Relaxed structures: P63/mmc Ti(0001) on P63mc MoN(11-20)

8 cells of Ti(0001) on 1 of MoN(11-20), with [11-20] along [0001]; the film is strained by −2.2% and −3.8% in the plane and +1.9% along its normal. The learned potential PET-MAD placed the film on the substrate, for up to three pairs of terminations. DFT then relaxed up to 6 Å on each side of the interface, with the rest of the substrate held and the rest of the film rigid, and the same atoms of each slab alone.

The strained slab of P63/mmc Ti(0001) alone (Ti40), relaxed in r2SCAN+rVV10:
40
Lattice="5.6371 0 0 0 9.9304 0 0 0 22.4" pbc="T T F"
Ti 0.025 0.222 6.579
Ti 2.844 0.222 6.579
Ti 1.435 2.705 6.579
Ti 4.253 2.705 6.579
Ti 0.025 5.187 6.579
Ti 2.844 5.187 6.579
Ti 1.435 7.67 6.579
Ti 4.253 7.67 6.579
Ti 0.025 1.831 8.783
Ti 2.844 1.831 8.783
Ti 1.435 4.314 8.783
Ti 4.253 4.314 8.783
Ti 0.025 6.796 8.783
Ti 2.844 6.796 8.783
Ti 1.435 9.279 8.783
Ti 4.253 9.279 8.783
Ti 0.028 0.227 11.196
Ti 2.846 0.227 11.196
Ti 1.437 2.71 11.196
Ti 4.255 2.71 11.196
Ti 0.028 5.193 11.196
Ti 2.846 5.193 11.196
Ti 1.437 7.675 11.196
Ti 4.255 7.675 11.196
Ti 0.023 1.841 13.59
Ti 2.842 1.841 13.59
Ti 1.433 4.324 13.59
Ti 4.251 4.324 13.59
Ti 0.023 6.807 13.59
Ti 2.842 6.807 13.59
Ti 1.433 9.289 13.59
Ti 4.251 9.289 13.59
Ti 0.021 0.216 15.804
Ti 2.839 0.216 15.804
Ti 1.43 2.699 15.804
Ti 4.249 2.699 15.804
Ti 0.021 5.181 15.804
Ti 2.839 5.181 15.804
Ti 1.43 7.664 15.804
Ti 4.249 7.664 15.804

The interface (Mo40N40Ti40), relaxed in r2SCAN+rVV10:
120
Lattice="5.6371 0 0 0 9.9304 0 0 0 38.4" pbc="T T F"
N 1.451 0.957 7.196
N 4.27 3.988 7.208
N 1.453 5.939 7.205
N 4.266 8.97 7.2
Mo 0.028 2.392 7.396
Mo 2.852 2.537 7.423
Mo 0.032 7.383 7.423
Mo 2.85 7.53 7.397
Mo 5.631 0.042 8.494
Mo 2.825 4.908 8.504
Mo 0.007 5.015 8.513
Mo 2.812 9.88 8.493
N 4.185 1.625 8.636
N 1.34 3.333 8.618
N 4.16 6.589 8.619
N 1.365 8.297 8.637
N 1.481 0.824 10.016
Mo 2.813 2.588 10.035
N 4.279 4.144 9.999
N 1.462 5.778 9.997
Mo 5.631 7.337 10.033
N 4.299 9.098 10.017
Mo 5.635 2.415 10.113
Mo 2.814 7.512 10.116
Mo 0.005 0.136 11.442
Mo 2.827 4.908 11.409
Mo 0.008 5.019 11.404
Mo 2.825 9.794 11.444
N 4.102 1.655 11.469
N 1.415 3.314 11.472
N 4.237 6.616 11.473
N 1.282 8.272 11.467
Mo 0.01 2.416 12.777
Mo 2.828 7.515 12.777
N 1.456 0.827 12.894
N 4.275 4.138 12.892
N 1.456 5.792 12.892
N 4.275 9.104 12.894
Mo 2.828 2.549 13.009
Mo 0.01 7.381 13.009
Mo 2.793 0 14.326
Mo 5.612 0 14.326
N 4.275 1.654 14.326
N 1.278 3.31 14.326
Mo 2.828 4.832 14.326
Mo 0.01 5.099 14.326
N 4.097 6.62 14.326
N 1.456 8.277 14.326
N 1.451 0.848 15.719
Mo 2.828 2.557 15.675
N 4.272 4.134 15.712
N 1.458 5.801 15.709
Mo 0.008 7.371 15.675
N 4.272 9.086 15.72
Mo 0.015 2.44 15.865
Mo 2.832 7.498 15.865
Mo 5.63 0.115 17.107
Mo 0.004 4.962 17.09
Mo 2.821 4.979 17.097
Mo 2.81 9.823 17.102
N 4.139 1.664 17.214
N 1.445 3.313 17.228
N 4.268 6.628 17.23
N 1.322 8.274 17.21
N 1.463 0.849 18.549
N 4.255 4.112 18.548
N 1.427 5.829 18.544
N 4.276 9.094 18.55
Mo 5.63 2.441 18.587
Mo 2.817 7.493 18.584
Mo 2.826 2.517 18.754
Mo 0.013 7.427 18.757
Mo 0.012 0.014 19.86
Mo 2.821 4.901 19.855
Mo 5.636 5.04 19.863
Mo 2.835 9.928 19.867
N 4.242 1.585 20.27
N 1.368 3.392 20.276
N 4.185 6.56 20.255
N 1.415 8.367 20.285
Ti 2.799 2.469 21.506
Ti 5.611 2.505 21.542
Ti 2.79 7.43 21.526
Ti 5.591 7.481 21.516
Ti 1.383 4.87 22.12
Ti 1.413 9.832 22.132
Ti 4.231 0.075 22.162
Ti 4.197 5.037 22.155
Ti 1.382 1.794 24.115
Ti 1.386 6.756 24.112
Ti 4.202 1.823 24.209
Ti 4.205 6.789 24.206
Ti 2.779 4.214 24.418
Ti 5.617 4.223 24.41
Ti 2.796 9.181 24.414
Ti 5.634 9.184 24.418
Ti 1.388 0.134 26.664
Ti 4.207 0.134 26.664
Ti 2.798 2.616 26.664
Ti 5.616 2.616 26.664
Ti 1.388 5.099 26.664
Ti 4.207 5.099 26.664
Ti 2.798 7.582 26.664
Ti 5.616 7.582 26.664
Ti 1.384 1.748 29.058
Ti 4.203 1.748 29.058
Ti 2.793 4.23 29.058
Ti 5.612 4.23 29.058
Ti 1.384 6.713 29.058
Ti 4.203 6.713 29.058
Ti 2.793 9.195 29.058
Ti 5.612 9.195 29.058
Ti 1.381 0.122 31.272
Ti 4.2 0.122 31.272
Ti 2.791 2.605 31.272
Ti 5.609 2.605 31.272
Ti 1.381 5.088 31.272
Ti 4.2 5.088 31.272
Ti 2.791 7.57 31.272
Ti 5.609 7.57 31.272

The interface (Mo40N40Ti40), relaxed in r2SCAN+rVV10:
120
Lattice="5.6371 0 0 0 9.9304 0 0 0 38.4" pbc="T T F"
N 1.451 5.931 6.739
N 4.244 8.988 6.709
Mo 2.841 7.53 6.85
Mo 0.034 7.427 6.868
N 4.201 6.532 7.984
N 1.401 8.34 8.046
N 4.222 1.556 8.145
N 1.36 3.403 8.129
Mo 0.107 5.057 8.12
Mo 5.545 9.87 8.124
Mo 2.744 4.979 8.165
Mo 2.912 9.85 8.152
Mo 2.823 2.545 9.186
N 1.436 0.856 9.365
N 4.265 4.109 9.369
Mo 5.629 7.415 9.428
Mo 0.004 2.451 9.536
N 1.425 5.812 9.504
Mo 2.812 7.473 9.522
N 4.272 9.074 9.505
Mo 0.014 0.14 10.876
N 4.104 1.669 10.887
N 1.484 3.274 10.878
Mo 0.006 4.882 10.868
Mo 2.849 4.931 10.867
N 4.284 6.603 10.885
N 1.295 8.276 10.887
Mo 2.81 9.84 10.903
Mo 0.01 2.416 12.201
Mo 2.828 7.515 12.201
N 1.456 0.827 12.318
N 4.275 4.138 12.315
N 1.456 5.792 12.315
N 4.275 9.104 12.318
Mo 2.828 2.549 12.432
Mo 0.01 7.381 12.432
Mo 2.793 0 13.75
Mo 5.612 0 13.75
N 4.275 1.654 13.75
N 1.278 3.31 13.75
Mo 2.828 4.832 13.75
Mo 0.01 5.099 13.75
N 4.097 6.62 13.75
N 1.456 8.277 13.75
Mo 2.828 2.549 15.067
Mo 0.01 7.381 15.067
N 1.456 0.827 15.182
N 4.275 4.138 15.184
N 1.456 5.792 15.184
N 4.275 9.104 15.182
Mo 0.016 2.437 15.301
Mo 2.832 7.525 15.251
Mo 0.018 0.088 16.637
N 4.096 1.652 16.592
N 1.484 3.316 16.607
Mo 2.793 5.002 16.63
Mo 5.617 4.961 16.558
N 4.285 6.617 16.568
N 1.305 8.272 16.567
Mo 2.831 9.792 16.566
Mo 0.007 2.439 17.884
Mo 2.83 7.435 17.897
N 4.296 4.159 18.046
Mo 0.015 7.481 18.049
N 4.185 9.102 18.04
N 1.488 0.852 18.06
N 1.4 5.799 18.071
Mo 2.824 2.585 18.192
Mo 0.005 0.032 19.348
N 4.308 1.623 19.329
N 1.25 3.301 19.415
Mo 2.821 4.817 19.433
N 4.165 6.572 19.377
N 1.464 8.364 19.363
Mo 2.802 0.145 19.65
Mo 5.577 4.971 19.651
Mo 0.047 7.305 20.659
Mo 2.871 7.713 20.714
Ti 4.543 2.564 20.991
N 1.602 5.899 21.044
N 4.421 9.096 21.045
Ti 1.742 2.444 21.097
Ti 0.556 9.847 22.021
Ti 3.359 5.09 22.079
Ti 3.277 0.3 22.376
Ti 0.472 4.843 22.396
Ti 1.739 7.303 22.904
Ti 4.533 7.73 22.906
Ti 0.369 2.392 23.748
Ti 3.221 2.706 24.052
Ti 1.786 0.047 24.661
Ti 4.579 5.156 24.678
Ti 4.645 0.224 24.784
Ti 1.836 4.97 24.836
Ti 0.42 7.519 25.103
Ti 3.249 7.635 25.1
Ti 1.805 1.652 27.17
Ti 4.623 1.652 27.17
Ti 0.395 4.134 27.17
Ti 3.214 4.134 27.17
Ti 1.805 6.617 27.17
Ti 4.623 6.617 27.17
Ti 0.395 9.1 27.17
Ti 3.214 9.1 27.17
Ti 1.8 0.038 29.564
Ti 4.619 0.038 29.564
Ti 0.391 2.52 29.564
Ti 3.21 2.52 29.564
Ti 1.8 5.003 29.564
Ti 4.619 5.003 29.564
Ti 0.391 7.486 29.564
Ti 3.21 7.486 29.564
Ti 1.798 1.663 31.778
Ti 4.616 1.663 31.778
Ti 0.389 4.146 31.778
Ti 3.207 4.146 31.778
Ti 1.798 6.628 31.778
Ti 4.616 6.628 31.778
Ti 0.389 9.111 31.778
Ti 3.207 9.111 31.778
